Relaxed structures from a DFT study of interstitial Cu at the Σ7 (321)[-111] symmetric tilt grain boundary in diamond-cubic Si

They can include metastable forms and reference structures, such as a clean host or a free molecule. Learned potentials proposed many of the starting structures, and made any amorphous part.

A periodic cell (CuSi252, net moment 0.3 μB), relaxed in r2SCAN:
253
Lattice="12.5729 -5.8805 0 3.1432 11.7609 0 0 0 30.6674" pbc="T T T"
Si 0.022 0.082 0.685
Si 9.451 0.082 0.684
Si 6.308 5.964 0.684
Si 7.143 0.229 1.007
Si 4 6.11 1.008
Si 13.429 6.11 1.009
Si 9.489 -3.625 1.804
Si 6.346 2.255 1.804
Si 3.202 8.135 1.805
Si 4.024 2.43 1.941
Si 13.454 2.431 1.943
Si 10.31 8.312 1.942
Si 4.047 -1.331 2.084
Si 13.478 -1.331 2.085
Si 10.334 4.55 2.085
Si 6.383 -1.353 2.538
Si 3.241 4.527 2.537
Si 12.67 4.527 2.538
Si 0.828 0.629 2.89
Si 10.258 0.629 2.89
Si 7.114 6.51 2.889
Si 3.16 0.622 3.059
Si 12.59 0.622 3.061
Si 9.446 6.503 3.06
Si 12.721 -3.074 3.584
Si 9.578 2.807 3.584
Si 6.434 8.688 3.584
Si 10.395 -3.054 3.839
Si 7.252 2.826 3.84
Si 4.109 8.707 3.84
Si 9.51 -0.961 4.468
Si 6.368 4.92 4.467
Si 3.224 10.801 4.468
Si 7.163 -0.928 4.661
Si 4.021 4.951 4.659
Si 13.45 4.952 4.661
Si 4.022 1.118 5.219
Si 13.452 1.118 5.221
Si 10.308 7 5.22
Si 6.392 1.18 5.292
Si 3.249 7.059 5.291
Si 12.679 7.06 5.291
Si 0.9 3.227 5.847
Si 10.33 3.227 5.847
Si 7.186 9.108 5.848
Si 6.382 -2.67 6.005
Si 3.24 3.209 6.003
Si 12.669 3.208 6.006
Si 10.324 -0.526 6.636
Si 7.182 5.356 6.635
Si 4.038 11.238 6.637
Si 3.255 -0.568 6.654
Si 12.684 -0.571 6.654
Si 9.542 5.311 6.654
Si 10.32 -4.287 7.449
Si 12.679 -4.311 7.364
Si 9.534 1.568 7.362
Si 6.393 7.448 7.363
Si 4.034 7.472 7.449
Si 7.176 1.593 7.45
Si 9.529 -2.179 8.123
Si 6.388 3.704 8.123
Si 3.246 9.58 8.12
Si 7.174 -2.23 8.177
Si 4.031 3.648 8.174
Si 13.464 3.65 8.177
Si 13.47 -0.152 8.839
Si 4.038 -0.14 8.839
Si 10.327 5.738 8.839
Si 6.391 -0.108 8.871
Si 3.25 5.769 8.867
Si 12.679 5.771 8.869
Si 3.252 1.948 9.604
Si 12.672 1.934 9.588
Si 0.892 1.969 9.577
Si 10.314 1.966 9.575
Si 7.178 7.846 9.575
Si 9.54 7.825 9.603
Si 12.67 -1.819 10.289
Si 10.312 -1.75 10.294
Si 7.176 4.131 10.293
Si 9.534 4.061 10.278
Si 6.394 9.942 10.279
Si 4.038 10.013 10.285
Si 7.168 0.331 11.048
Si 4.037 6.21 11.039
Si 13.464 6.22 11.041
Si 0.097 0.321 11.094
Si 9.513 0.321 11.092
Si 6.381 6.205 11.098
Si 3.283 8.349 11.744
Si 9.547 -3.412 11.753
Si 4.05 2.375 11.78
Si 13.487 2.374 11.766
Si 6.407 2.473 11.751
Si 10.333 8.244 11.783
Si 4.035 -1.402 12.446
Si 6.397 -1.408 12.429
Si 3.246 4.481 12.425
Si 12.671 4.484 12.418
Si 13.452 -1.416 12.466
Si 10.299 4.467 12.453
Si 12.577 0.643 13.205
Si 3.209 0.674 13.192
Si 9.476 6.543 13.198
Si 0.887 0.746 13.316
Si 10.261 0.735 13.329
Si 7.152 6.622 13.33
Si 10.338 -2.956 13.932
Si 7.175 2.943 13.936
Si 4.076 8.833 13.926
Si 12.697 -3.024 14.024
Si 9.536 2.871 14.021
Si 6.439 8.759 14.012
Cu 13.834 2.49 14.233
Si 7.31 -0.999 14.535
Si 4.131 4.913 14.531
Si 13.637 4.914 14.517
Si 9.593 -0.906 14.91
Si 6.424 4.999 14.905
Si 3.349 10.887 14.912
Si 6.371 1.061 15.029
Si 3.196 6.994 15.043
Si 12.626 6.95 15.037
Si 4.101 0.349 15.308
Si 10.372 6.219 15.312
Si 13.482 0.283 15.356
Si 13.458 -2.02 16.042
Si 10.337 3.915 16.013
Si 7.193 9.806 16.019
Si 6.356 -2.104 16.343
Si 12.652 3.741 16.324
Si 3.201 3.781 16.337
Si 4.011 1.756 17.134
Si 10.294 7.626 17.138
Si 13.43 1.714 17.172
Si 9.472 -4.32 17.281
Si 6.334 1.574 17.273
Si 3.178 7.455 17.29
Si 9.454 -0.552 17.422
Si 6.307 5.337 17.418
Si 3.184 11.227 17.427
Si 7.118 -0.523 17.872
Si 13.421 5.343 17.857
Si 3.971 5.357 17.872
Si 9.536 3.371 18.223
Si 6.383 9.252 18.223
Si 12.662 -2.53 18.252
Si 10.333 -2.51 18.402
Si 7.201 3.382 18.389
Si 4.052 9.264 18.4
Si 10.203 1.191 18.928
Si 7.063 7.076 18.922
Si 0.78 1.187 18.952
Si 3.109 1.182 19.174
Si 12.522 1.168 19.211
Si 9.389 7.056 19.175
Si 3.99 -0.916 19.8
Si 13.417 -0.926 19.814
Si 10.28 4.962 19.801
Si 6.337 -0.95 19.995
Si 3.192 4.934 19.997
Si 12.629 4.925 19.982
Si 7.105 -3.059 20.63
Si 9.475 -3.001 20.561
Si 3.969 2.827 20.628
Si 13.397 2.824 20.64
Si 6.34 2.888 20.554
Si 3.194 8.767 20.562
Si 12.605 -5.11 21.206
Si 9.453 0.775 21.19
Si 6.316 6.658 21.186
Si 7.115 0.794 21.342
Si 3.976 6.674 21.343
Si 13.407 6.667 21.335
Si 12.606 -1.355 21.982
Si 3.18 -1.35 21.972
Si 10.245 -1.31 21.992
Si 9.467 4.53 21.971
Si 7.106 4.574 21.99
Si 3.963 10.449 22.003
Si 0.825 2.436 22.713
Si 10.253 2.437 22.702
Si 7.11 8.318 22.701
Si 3.185 2.414 22.789
Si 12.612 2.413 22.797
Si 9.468 8.292 22.79
Si 3.973 0.304 23.461
Si 13.403 0.302 23.465
Si 6.328 0.357 23.515
Si 3.186 6.236 23.516
Si 10.26 6.183 23.461
Si 12.616 6.234 23.51
Si 7.11 -1.765 24.211
Si 9.464 -1.732 24.179
Si 3.968 4.115 24.212
Si 6.323 4.149 24.177
Si 13.397 4.115 24.217
Si 3.178 10.026 24.185
Si 10.252 -3.821 24.939
Si 12.614 -3.838 24.922
Si 9.469 2.043 24.915
Si 7.108 2.062 24.941
Si 3.965 7.939 24.945
Si 6.326 7.924 24.915
Si 0.829 -0.054 25.622
Si 3.187 -0.123 25.632
Si 10.258 -0.052 25.618
Si 12.617 -0.123 25.634
Si 7.116 5.828 25.617
Si 9.475 5.757 25.631
Si 6.332 -2.2 26.392
Si 13.413 -2.194 26.443
Si 3.19 3.681 26.392
Si 10.269 3.686 26.439
Si 12.618 3.681 26.395
Si 7.126 9.566 26.439
Si 9.454 -4.238 27.117
Si 3.952 1.54 27.091
Si 13.382 1.54 27.093
Si 6.311 1.643 27.118
Si 10.239 7.421 27.09
Si 3.167 7.521 27.122
Si 7.114 -0.46 27.771
Si 9.484 -0.457 27.791
Si 3.971 5.42 27.773
Si 6.342 5.424 27.79
Si 13.4 5.421 27.773
Si 3.198 11.303 27.794
Si 10.305 -2.537 28.532
Si 7.162 3.343 28.533
Si 4.019 9.223 28.535
Si 12.631 -2.609 28.671
Si 9.487 3.271 28.669
Si 6.345 9.151 28.668
Si 3.161 1.078 29.27
Si 12.59 1.078 29.272
Si 9.448 6.959 29.269
Si 0.803 1.145 29.361
Si 10.232 1.145 29.359
Si 7.089 7.025 29.358
Si 6.185 -0.877 29.869
Si 3.042 5.002 29.87
Si 12.472 5.004 29.871
Si 3.903 -0.974 30.242
Si 13.332 -0.974 30.244
Si 10.189 4.907 30.243
Si 7.13 -2.933 30.366
Si 3.987 2.947 30.366
Si 13.416 2.948 30.367
Si 9.4 -2.222 30.642
Si 6.257 3.659 30.643
Si 3.114 9.539 30.645

A periodic cell (CuSi252, net moment 0.3 μB), relaxed in r2SCAN:
253
Lattice="12.5729 -5.8805 0 3.1432 11.7609 0 0 0 30.6674" pbc="T T T"
Si 6.677 -1.775 0.157
Si 3.535 4.105 0.158
Si 12.964 4.105 0.157
Si 5.879 0.251 0.954
Si 2.736 6.131 0.955
Si 12.166 6.131 0.954
Si 3.558 0.426 1.091
Si 12.988 0.424 1.09
Si 9.845 6.307 1.092
Si 13.012 -3.336 1.235
Si 9.867 2.544 1.232
Si 6.725 8.426 1.234
Si 2.775 2.522 1.688
Si 12.204 2.521 1.684
Si 9.061 8.403 1.687
Si 9.792 -1.376 2.039
Si 6.649 4.504 2.041
Si 3.505 10.385 2.04
Si 12.124 -1.384 2.21
Si 8.981 4.497 2.209
Si 5.837 10.379 2.21
Si 12.255 -5.079 2.735
Si 9.111 0.803 2.732
Si 5.968 6.683 2.735
Si 6.786 0.82 2.989
Si 3.642 6.701 2.99
Si 13.073 6.7 2.99
Si 9.044 -2.967 3.616
Si 5.902 2.914 3.619
Si 2.757 8.794 3.616
Si 6.697 -2.934 3.81
Si 3.554 2.946 3.811
Si 12.983 2.944 3.806
Si 3.555 -0.888 4.37
Si 12.986 -0.889 4.371
Si 5.926 -0.826 4.442
Si 9.842 4.992 4.37
Si 2.783 5.053 4.443
Si 12.212 5.051 4.439
Si 0.434 1.22 4.998
Si 9.864 1.222 4.994
Si 6.719 7.101 4.998
Si 2.773 1.203 5.155
Si 12.202 1.203 5.152
Si 9.058 7.083 5.152
Si 12.219 -2.577 5.805
Si 9.859 -2.532 5.784
Si 6.715 3.348 5.788
Si 9.076 3.304 5.805
Si 3.571 9.23 5.784
Si 5.93 9.185 5.802
Si 9.068 -0.439 6.507
Si 5.925 5.441 6.514
Si 15.355 5.442 6.515
Si 6.709 -0.414 6.601
Si 3.566 5.466 6.601
Si 12.995 5.462 6.597
Si 9.062 -4.191 7.264
Si 3.566 1.643 7.327
Si 12.995 1.643 7.322
Si 5.921 1.695 7.276
Si 9.85 7.522 7.322
Si 2.777 7.577 7.272
Si 5.921 -2.118 8.017
Si 13.002 -2.15 7.992
Si 9.858 3.73 7.992
Si 2.783 3.764 8.024
Si 12.212 3.763 8.022
Si 6.711 9.611 7.988
Si 12.214 -0.062 8.746
Si 0.424 -0.04 8.729
Si 9.852 -0.04 8.715
Si 6.71 5.838 8.727
Si 2.787 -0.061 8.756
Si 9.07 5.818 8.75
Si 9.847 -3.767 9.432
Si 12.205 -3.826 9.432
Si 9.064 2.049 9.432
Si 6.707 2.122 9.447
Si 5.922 7.933 9.429
Si 3.564 8.007 9.441
Si 6.695 -1.681 10.194
Si 9.039 -1.694 10.211
Si 3.562 4.202 10.202
Si 12.994 4.203 10.2
Si 2.769 10.078 10.25
Si 5.913 4.195 10.252
Si 3.586 0.359 10.933
Si 13.02 0.369 10.916
Si 5.944 0.458 10.902
Si 9.865 6.238 10.927
Si 2.803 6.343 10.899
Si 12.223 6.34 10.898
Si 12.988 -3.427 11.606
Si 2.781 2.465 11.583
Si 9.85 2.46 11.603
Si 12.218 2.467 11.587
Si 6.697 8.339 11.602
Si 9.066 8.342 11.58
Si 12.152 -1.329 12.315
Si 9.013 4.536 12.339
Si 5.878 10.42 12.347
Si 9.813 -1.288 12.455
Si 6.688 4.609 12.485
Si 3.553 10.498 12.478
Si 6.711 0.921 13.095
Si 3.597 6.821 13.075
Si 13.019 6.811 13.073
Si 12.23 -5.022 13.172
Si 9.087 0.854 13.165
Si 5.951 6.74 13.173
Si 6.847 -3.004 13.681
Si 3.685 2.895 13.687
Si 13.154 2.901 13.68
Si 9.132 -2.906 14.058
Si 5.973 2.983 14.065
Si 2.862 8.867 14.061
Si 5.899 -0.95 14.187
Si 2.75 4.965 14.174
Si 12.201 4.951 14.183
Cu 11.132 -0.141 14.387
Si 9.942 4.233 14.439
Si 3.63 -1.659 14.461
Si 13.053 -1.679 14.465
Si 12.989 -3.978 15.181
Si 9.869 1.917 15.191
Si 6.723 7.799 15.168
Si 2.732 1.782 15.491
Si 12.211 1.814 15.507
Si 9.035 7.648 15.489
Si 3.535 -0.247 16.284
Si 12.976 -0.24 16.313
Si 9.83 5.619 16.287
Si 5.857 -0.425 16.427
Si 2.732 5.452 16.422
Si 12.15 5.467 16.425
Si 8.984 -2.538 16.57
Si 5.842 3.336 16.57
Si 2.713 9.222 16.571
Si 6.646 -2.526 17.02
Si 3.508 3.354 17.025
Si 12.958 3.391 17.052
Si 12.196 -4.509 17.389
Si 9.064 1.363 17.396
Si 5.919 7.254 17.374
Si 6.73 1.381 17.545
Si 3.587 7.263 17.545
Si 9.865 -4.49 17.552
Si 9.739 -0.808 18.08
Si 6.597 5.076 18.074
Si 3.457 10.959 18.081
Si 2.64 -0.817 18.326
Si 12.062 -0.82 18.341
Si 8.923 5.057 18.326
Si 12.955 -2.914 18.958
Si 9.808 2.966 18.96
Si 6.666 8.846 18.952
Si 2.728 2.935 19.148
Si 9.014 8.814 19.146
Si 12.156 2.934 19.158
Si 5.874 0.887 19.709
Si 2.728 6.768 19.709
Si 12.153 6.768 19.713
Si 3.503 0.827 19.779
Si 12.932 0.826 19.785
Si 9.784 6.705 19.778
Si 8.991 -1.226 20.345
Si 5.85 4.658 20.338
Si 15.28 4.657 20.343
Si 6.652 -1.206 20.492
Si 3.51 4.677 20.493
Si 12.941 4.678 20.498
Si 12.141 -3.35 21.127
Si 9.781 -3.309 21.148
Si 8.998 2.53 21.128
Si 6.638 2.575 21.143
Si 5.857 8.412 21.123
Si 3.497 8.454 21.145
Si 0.36 0.438 21.854
Si 2.72 0.414 21.939
Si 9.788 0.438 21.855
Si 12.147 0.413 21.944
Si 6.644 6.319 21.852
Si 9.002 6.293 21.939
Si 12.938 -1.697 22.612
Si 9.794 4.185 22.614
Si 6.652 10.064 22.611
Si 5.863 -1.644 22.664
Si 2.721 4.237 22.665
Si 12.15 4.238 22.669
Si 8.999 -3.733 23.332
Si 5.856 2.148 23.329
Si 2.713 8.029 23.329
Si 3.503 2.116 23.362
Si 12.932 2.116 23.363
Si 9.788 7.996 23.361
Si 9.005 0.042 24.067
Si 6.644 0.061 24.091
Si 3.5 5.941 24.093
Si 5.861 5.923 24.065
Si 12.93 5.942 24.095
Si 15.292 5.923 24.066
Si 9.793 -2.053 24.77
Si 12.152 -2.124 24.782
Si 6.65 3.828 24.768
Si 9.008 3.757 24.784
Si 5.865 9.637 24.782
Si 3.507 9.708 24.769
Si 2.724 1.68 25.542
Si 12.153 1.68 25.543
Si 9.01 7.56 25.541
Si 12.948 -4.196 25.59
Si 9.804 1.685 25.59
Si 6.66 7.565 25.589
Si 3.487 -0.461 26.24
Si 12.917 -0.461 26.241
Si 9.774 5.42 26.241
Si 5.846 -0.359 26.268
Si 2.702 5.521 26.27
Si 12.132 5.521 26.271
Si 6.649 -2.461 26.921
Si 9.019 -2.459 26.942
Si 3.506 3.419 26.922
Si 5.876 3.422 26.941
Si 12.935 3.419 26.922
Si 2.733 9.302 26.941
Si 9.84 -4.539 27.684
Si 6.697 1.341 27.683
Si 3.554 7.221 27.683
Si 12.166 -4.612 27.819
Si 9.022 1.268 27.819
Si 5.879 7.149 27.818
Si 2.695 -0.925 28.419
Si 12.125 -0.925 28.419
Si 8.982 4.956 28.42
Si 9.767 -0.858 28.51
Si 6.624 5.023 28.51
Si 3.48 10.903 28.509
Si 2.577 3 29.02
Si 12.007 2.999 29.019
Si 8.863 8.88 29.019
Si 12.867 -2.977 29.393
Si 9.724 2.904 29.391
Si 6.58 8.784 29.392
Si 3.521 0.944 29.516
Si 12.951 0.943 29.515
Si 9.808 6.825 29.517
Si 5.791 1.655 29.793
Si 2.648 7.536 29.794
Si 12.078 7.536 29.794
Si 8.986 -1.921 30.502
Si 5.843 3.959 30.502
Si 2.7 9.84 30.502

A periodic cell (CuSi252, net moment 0.3 μB), relaxed in r2SCAN:
253
Lattice="12.5729 -5.8805 0 3.1432 11.7609 0 0 0 30.6674" pbc="T T T"
Si 8.593 -0.343 0.279
Si 5.449 5.536 0.278
Si 14.879 5.538 0.277
Si 6.284 -0.197 0.602
Si 3.141 5.684 0.601
Si 12.57 5.684 0.601
Si 5.487 1.829 1.398
Si 2.344 7.71 1.399
Si 11.773 7.71 1.399
Si 3.165 2.005 1.535
Si 12.596 2.005 1.536
Si 9.452 7.886 1.536
Si 12.619 -1.756 1.68
Si 9.475 4.124 1.677
Si 6.332 10.004 1.678
Si 5.525 -1.779 2.132
Si 2.382 4.101 2.132
Si 11.811 4.101 2.131
Si 12.542 -5.676 2.481
Si 9.4 0.203 2.484
Si 6.256 6.082 2.482
Si 2.301 0.197 2.652
Si 11.732 0.197 2.656
Si 8.588 6.077 2.653
Si 11.862 -3.498 3.179
Si 8.719 2.382 3.177
Si 5.576 8.259 3.176
Si 9.537 -3.48 3.435
Si 6.394 2.4 3.433
Si 3.251 8.28 3.435
Si 8.653 -1.386 4.063
Si 5.51 4.493 4.062
Si 14.937 4.495 4.056
Si 6.306 -1.354 4.255
Si 3.163 4.526 4.255
Si 12.591 4.526 4.254
Si 3.163 0.692 4.812
Si 12.594 0.694 4.817
Si 9.449 6.572 4.814
Si 5.534 0.754 4.886
Si 2.391 6.633 4.887
Si 11.819 6.633 4.887
Si 12.614 -3.078 5.442
Si 9.471 2.802 5.44
Si 6.328 8.677 5.438
Si 2.38 2.783 5.598
Si 11.81 2.785 5.598
Si 8.668 8.663 5.597
Si 2.394 -1.001 6.238
Si 9.467 -0.951 6.232
Si 6.322 4.927 6.231
Si 8.683 4.884 6.248
Si 3.179 10.814 6.221
Si 11.827 -0.994 6.251
Si 11.818 -4.738 6.955
Si 8.675 1.142 6.953
Si 6.318 1.166 7.044
Si 3.176 7.045 7.046
Si 5.533 7.019 6.958
Si 12.602 7.045 7.046
Si 8.672 -2.606 7.715
Si 5.526 3.276 7.718
Si 14.954 3.277 7.699
Si 6.316 -2.661 7.769
Si 3.172 3.221 7.769
Si 12.599 3.224 7.77
Si 3.182 -0.58 8.419
Si 12.612 -0.567 8.438
Si 9.465 5.308 8.435
Si 5.531 -0.54 8.458
Si 2.392 5.342 8.464
Si 11.818 5.343 8.469
Si 12.601 -4.341 9.167
Si 2.388 1.502 9.174
Si 9.456 1.538 9.165
Si 11.816 1.517 9.189
Si 6.322 7.416 9.169
Si 8.681 7.397 9.198
Si 9.457 -2.185 9.886
Si 11.815 -2.247 9.871
Si 8.67 3.63 9.876
Si 6.31 3.7 9.889
Si 5.541 9.511 9.868
Si 3.186 9.62 9.85
Si 6.301 -0.107 10.638
Si 3.19 5.779 10.635
Si 12.598 5.783 10.647
Si 8.643 -0.113 10.671
Si 5.536 5.776 10.703
Si 14.944 5.79 10.694
Si 8.692 -3.842 11.349
Si 3.2 1.867 11.348
Si 5.554 2.032 11.343
Si 2.431 7.982 11.333
Si 12.583 1.959 11.368
Si 9.475 7.814 11.377
Si 5.529 -1.845 12.024
Si 2.442 3.974 12.024
Si 9.441 4.036 12.05
Si 11.812 4.057 12.047
Si 6.305 9.903 12.046
Si 12.577 -1.865 12.053
Cu 13.972 0.217 12.404
Si 2.329 0.21 12.796
Si 11.652 0.221 12.823
Si 8.624 6.115 12.792
Si 12.579 -5.573 12.925
Si 9.344 0.3 12.919
Si 6.301 6.182 12.937
Si 9.48 -3.383 13.529
Si 6.329 2.496 13.529
Si 3.226 8.412 13.534
Si 11.837 -3.457 13.633
Si 8.682 2.444 13.619
Si 5.576 8.315 13.623
Si 6.439 -1.437 14.132
Si 3.337 4.42 14.143
Si 12.752 4.455 14.14
Si 8.719 -1.343 14.512
Si 5.612 4.545 14.517
Si 15.036 4.565 14.516
Si 5.507 0.627 14.628
Si 2.394 6.495 14.6
Si 11.8 6.511 14.63
Si 3.239 -0.085 14.906
Si 12.629 -0.106 14.919
Si 9.529 5.797 14.902
Si 12.614 -2.404 15.626
Si 9.468 3.494 15.615
Si 6.33 9.376 15.618
Si 5.491 -2.537 15.944
Si 2.351 3.337 15.944
Si 11.776 3.349 15.934
Si 3.146 1.312 16.741
Si 12.561 1.322 16.732
Si 9.434 7.198 16.735
Si 5.468 1.143 16.871
Si 2.304 7.027 16.852
Si 11.754 7.026 16.872
Si 8.588 -0.973 17.018
Si 5.45 4.909 17.018
Si 14.874 4.919 17.018
Si 6.253 -0.952 17.469
Si 3.111 4.936 17.455
Si 12.538 4.929 17.468
Si 11.805 -2.942 17.829
Si 8.664 2.948 17.821
Si 5.517 8.825 17.818
Si 9.474 -2.928 17.992
Si 6.332 2.951 17.991
Si 3.183 8.834 17.976
Si 12.487 -5.114 18.528
Si 9.344 0.77 18.516
Si 6.205 6.651 18.518
Si 2.24 0.747 18.777
Si 11.669 0.752 18.774
Si 8.53 6.632 18.772
Si 3.123 -1.348 19.4
Si 12.555 -1.343 19.397
Si 9.413 4.537 19.4
Si 5.472 -1.377 19.591
Si 2.33 4.512 19.581
Si 11.76 4.505 19.592
Si 2.328 8.336 20.143
Si 8.616 -3.422 20.154
Si 3.102 2.402 20.218
Si 12.532 2.398 20.226
Si 5.472 2.459 20.153
Si 9.389 8.278 20.225
Si 8.593 0.35 20.779
Si 5.452 6.231 20.78
Si 14.883 6.229 20.788
Si 6.254 0.366 20.935
Si 3.112 6.248 20.933
Si 12.543 6.247 20.937
Si 11.745 -1.777 21.568
Si 9.384 -1.733 21.586
Si 6.24 4.147 21.586
Si 8.601 4.104 21.569
Si 3.096 10.023 21.582
Si 5.457 9.982 21.569
Si 12.534 -3.869 22.298
Si 9.39 2.011 22.295
Si 6.247 7.891 22.297
Si 2.32 1.99 22.38
Si 11.749 1.987 22.385
Si 8.606 7.867 22.384
Si 3.11 -0.121 23.052
Si 5.465 -0.07 23.108
Si 12.54 -0.123 23.055
Si 2.323 5.811 23.106
Si 9.397 5.757 23.056
Si 11.752 5.811 23.109
Si 6.247 -2.191 23.805
Si 8.602 -2.157 23.772
Si 3.104 3.69 23.805
Si 5.459 3.723 23.772
Si 12.533 3.689 23.806
Si 14.888 3.72 23.769
Si 11.751 -4.263 24.51
Si 9.389 -4.244 24.535
Si 6.246 1.635 24.535
Si 8.607 1.616 24.508
Si 3.103 7.515 24.535
Si 5.464 7.496 24.509
Si 2.325 -0.547 25.224
Si 9.396 -0.478 25.212
Si 11.755 -0.549 25.226
Si 8.612 5.332 25.227
Si 6.253 5.402 25.212
Si 3.11 11.282 25.209
Si 12.55 -2.621 26.034
Si 2.327 3.255 25.986
Si 9.407 3.259 26.032
Si 11.757 3.255 25.986
Si 6.264 9.141 26.031
Si 8.614 9.135 25.986
Si 3.09 1.114 26.683
Si 12.52 1.114 26.684
Si 5.449 1.217 26.712
Si 9.377 6.995 26.685
Si 2.306 7.097 26.712
Si 11.736 7.098 26.713
Si 6.253 -0.886 27.365
Si 8.623 -0.883 27.385
Si 3.109 4.995 27.366
Si 5.48 4.997 27.385
Si 12.539 4.995 27.365
Si 14.909 4.997 27.383
Si 9.444 -2.963 28.127
Si 6.301 2.917 28.126
Si 3.158 8.798 28.126
Si 11.77 -3.035 28.263
Si 8.627 2.844 28.262
Si 5.483 8.726 28.261
Si 2.3 0.652 28.863
Si 11.73 0.652 28.864
Si 8.587 6.533 28.864
Si 12.515 -5.162 28.951
Si 9.372 0.719 28.953
Si 6.228 6.599 28.952
Si 5.326 -1.303 29.464
Si 2.182 4.577 29.464
Si 11.612 4.577 29.464
Si 3.043 -1.4 29.836
Si 12.472 -1.4 29.838
Si 9.329 4.48 29.836
Si 3.126 2.521 29.959
Si 12.556 2.521 29.961
Si 9.413 8.402 29.961
Si 8.54 -2.647 30.238
Si 5.397 3.232 30.237
Si 14.827 3.233 30.238
